Relaxed structures from a DFT study of one F atom on free-standing pristine monolayer h-BN

They can include metastable forms, forms that only their symmetry keeps from distorting, and reference structures, such as a clean host or a free molecule. Many lattices were held, and may come from another functional. Learned potentials proposed many of the starting structures, and made any amorphous part.

A sheet (36 B, 1 F and 36 N atoms, net moment 1 μB), relaxed in r2SCAN+rVV10:
73
Lattice="14.9898 0 0 -7.4949 12.9816 0 0 0 14" pbc="T T F"
N 8.743 0.724 5.93
B 7.492 1.443 5.947
B 9.993 1.443 5.946
N 9.993 2.886 5.948
B 8.743 3.608 5.945
N -1.249 5.05 5.935
N 3.745 5.05 5.941
N 6.244 5.05 5.943
N 8.743 5.049 5.944
N 11.242 5.05 5.937
N 1.248 5.053 5.944
B -2.498 5.771 5.927
B 0 5.771 5.922
B 2.495 5.771 5.926
B 4.994 5.771 5.934
B 7.494 5.771 5.948
B 9.992 5.771 5.944
N -2.5 7.214 5.915
N -0.002 7.216 5.893
N 2.497 7.216 5.897
N 4.995 7.214 5.923
B -3.749 7.934 5.948
B -1.253 7.936 5.901
B 1.248 7.938 5.889
B 3.748 7.936 5.908
N -1.253 9.379 5.905
N 1.248 9.379 5.885
N 3.748 9.379 5.91
B -2.501 10.104 5.949
B -0.001 10.101 5.897
B 2.496 10.101 5.899
N -0.001 11.542 5.912
N 2.497 11.542 5.912
B -1.255 12.262 5.948
B 1.248 12.264 5.917
B 3.75 12.261 5.947
N 6.242 0.723 5.97
N 11.244 0.723 5.967
B 4.988 1.443 6.024
B 12.498 1.442 6.022
N 0 2.889 6.031
N 2.496 2.889 6.032
N 4.994 2.886 5.991
N 7.493 2.886 5.95
N 12.492 2.886 5.988
B -1.246 3.605 5.982
B 1.248 3.608 6.006
B 3.742 3.605 5.985
B 6.24 3.606 5.959
B 11.246 3.605 5.955
N 7.493 7.213 5.965
N 9.992 7.213 5.961
B 6.245 7.934 5.954
B 8.743 7.941 5.998
N -3.751 9.377 5.974
N 6.246 9.377 5.979
B 4.996 10.104 5.954
N -2.499 11.542 5.968
N 4.995 11.542 5.97
N 3.745 0.722 6.11
N 13.741 0.722 6.109
B 0.021 1.439 6.149
N 8.743 9.374 6.067
B -4.999 10.103 6.077
B 7.494 10.103 6.078
B -3.754 12.26 6.083
B 6.25 12.259 6.083
B 2.475 1.439 6.15
N -4.987 11.534 6.186
N 7.482 11.534 6.185
N 1.248 0.741 6.28
B -6.248 12.256 6.68
F -6.248 12.139 8.115

A sheet (36 B, 1 F and 36 N atoms, net moment 1 μB), relaxed in r2SCAN+rVV10:
73
Lattice="14.9898 0 0 -7.4949 12.9816 0 0 0 14" pbc="T T F"
N 1.25 0.744 6.038
N 13.737 0.744 6.046
N 6.244 9.394 6.031
N 8.743 9.394 6.032
B -4.999 10.117 6.049
B 4.996 10.117 6.048
B 7.494 10.097 6.04
N -4.996 11.562 6.036
N 4.993 11.562 6.038
N 7.494 11.562 5.96
B -6.227 12.293 6.034
B 6.225 12.293 6.038
N 3.747 0.743 6.075
N 6.245 0.743 6.1
N 8.743 0.743 6.103
N 11.24 0.743 6.082
B -0.001 1.464 6.056
B 2.5 1.467 6.067
B 4.997 1.465 6.093
B 7.494 1.464 6.105
B 9.991 1.465 6.099
B 12.487 1.466 6.076
N -0.001 2.904 6.077
N 2.498 2.907 6.082
N 4.996 2.907 6.097
N 7.494 2.906 6.106
N 9.992 2.906 6.104
N 12.49 2.907 6.09
B -1.251 3.627 6.089
B 1.249 3.627 6.084
B 3.747 3.628 6.091
B 6.245 3.628 6.1
B 8.743 3.628 6.103
B 11.24 3.628 6.099
N -1.25 5.069 6.097
N 1.248 5.069 6.093
N 3.746 5.07 6.091
N 6.245 5.07 6.091
N 8.743 5.07 6.093
N 11.241 5.07 6.098
B -2.5 5.791 6.096
B -0.001 5.791 6.095
B 2.497 5.791 6.091
B 4.995 5.79 6.085
B 7.494 5.79 6.085
B 9.992 5.791 6.09
N -2.5 7.234 6.092
N -0.001 7.234 6.096
N 2.497 7.234 6.087
N 4.995 7.232 6.071
N 7.494 7.232 6.065
N 9.992 7.233 6.076
B -3.75 7.954 6.08
B -1.251 7.955 6.094
B 1.248 7.955 6.091
B 3.747 7.954 6.075
B 6.244 7.951 6.057
B 8.743 7.951 6.059
N -3.751 9.398 6.069
N -1.251 9.397 6.092
N 1.248 9.397 6.09
N 3.748 9.398 6.066
B -2.5 10.119 6.082
B -0.001 10.118 6.094
B 2.497 10.119 6.08
N -2.499 11.561 6.082
N -0.001 11.561 6.097
N 2.496 11.561 6.083
B -3.745 12.283 6.067
B -1.25 12.282 6.094
B 1.247 12.282 6.096
B 3.743 12.283 6.07
F 7.494 11.44 8.039

A sheet (36 B, 1 F and 36 N atoms, net moment 1 μB), relaxed in r2SCAN+rVV10:
73
Lattice="14.9898 0 0 -7.4949 12.9816 0 0 0 14" pbc="T T F"
N 1.248 0.721 5.958
N 3.749 0.723 6.027
N 13.737 0.723 6.022
B 4.999 1.444 6.05
B 12.487 1.444 6.044
B -0.02 1.453 6.026
B 2.516 1.453 6.029
N -0.004 2.886 6.023
N 2.499 2.886 6.024
N 12.489 2.885 6.05
B -1.253 3.608 6.046
B 1.248 3.606 6.038
B 3.749 3.608 6.048
B 7.493 10.093 6.048
N -4.998 11.537 6.028
N 7.494 11.537 6.024
B -6.247 12.239 6.029
B -3.749 12.261 6.042
B 6.245 12.261 6.035
N 6.245 0.722 6.062
N 8.743 0.721 6.07
N 11.24 0.721 6.055
B 7.494 1.443 6.068
B 9.991 1.443 6.065
N 4.996 2.885 6.054
N 7.494 2.885 6.068
N 9.992 2.885 6.067
B 6.246 3.607 6.065
B 8.743 3.606 6.07
B 11.24 3.607 6.063
N -1.251 5.049 6.06
N 1.248 5.046 6.057
N 3.747 5.049 6.061
N 6.245 5.049 6.069
N 8.743 5.048 6.072
N 11.241 5.049 6.069
B -2.5 5.77 6.069
B -0.002 5.769 6.065
B 2.498 5.769 6.065
B 4.996 5.77 6.068
B 7.494 5.769 6.071
B 9.992 5.77 6.072
N -2.5 7.212 6.074
N -0.001 7.211 6.077
N 2.497 7.212 6.075
N 4.995 7.212 6.071
N 7.494 7.212 6.068
N 9.992 7.212 6.07
B -3.749 7.932 6.071
B -1.251 7.933 6.077
B 1.248 7.933 6.079
B 3.746 7.933 6.074
B 6.244 7.932 6.067
B 8.743 7.932 6.066
N -3.749 9.375 6.065
N -1.251 9.376 6.078
N 1.248 9.376 6.081
N 3.747 9.376 6.072
N 6.244 9.375 6.059
N 8.743 9.375 6.055
B -4.997 10.093 6.051
B -2.5 10.096 6.069
B -0.001 10.097 6.079
B 2.497 10.097 6.075
B 4.996 10.097 6.062
N -2.502 11.54 6.06
N -0.002 11.539 6.076
N 2.498 11.539 6.07
N 4.997 11.54 6.052
B -1.25 12.261 6.067
B 1.248 12.261 6.073
B 3.746 12.261 6.06
F 1.248 0.727 8.042
